Relaxed point defects in ZrNiGa2 (I4mm)

Each is one defect in a periodic cell, named by the atoms that it adds and removes. Nearby atoms may have rearranged, and its site needn't be the most stable one. Unless it was free, the lattice is the bulk crystal's, which may come from another functional.

One interstitial He atom (Ga20HeNi10Zr10), relaxed in r2SCAN with the lattice free:
41
Lattice="0 0 -8.1609 -6.1573 -6.1573 -4.0804 0 12.3146 8.1609" pbc="T T T"
Ga -4.436 -4.436 -10.466
Ni -2.005 -2.005 -8.933
Zr 0 0 -8.127
Zr -3.684 -3.684 -7.588
Zr -3.563 0 -7.598
Ga -1.722 -1.722 -6.386
Ga -1.722 1.722 -6.386
Ga -4.348 -1.746 -5.536
Ga -4.348 1.746 -5.536
Zr 0 0 -4.975
Ni -4.153 -4.153 -4.853
Ni -4.153 4.153 -4.853
Ni -2.671 0 -4.734
Ni 0 2.671 -4.734
Zr -2.474 -2.474 -3.508
Zr -2.474 2.474 -3.508
Zr -2.594 6.157 -3.517
Ga -4.715 0 -3.406
Ga 0 4.715 -3.406
He 0 0 -3.037
Ga -4.436 4.436 -2.306
Ga -2.151 0 -2.101
Ga 0 2.151 -2.101
Ga -4.412 -1.809 -1.455
Ga -4.412 1.809 -1.455
Ga -1.809 4.412 -1.455
Ga -1.809 7.903 -1.455
Ni 0 6.157 -1.339
Ni -2.005 2.005 -0.772
Ni -3.486 6.157 -0.654
Zr 0 3.563 0.563
Zr -3.684 3.684 0.573
Zr 0 8.751 0.563
Ga -1.442 6.157 0.675
Ga -4.006 6.157 1.979
Ga -1.746 4.348 2.625
Ga -1.746 7.967 2.625
Ni 0 6.157 2.741
Ni 0 9.644 3.427
Ga 0 7.599 4.755
Ga 0 10.164 6.059
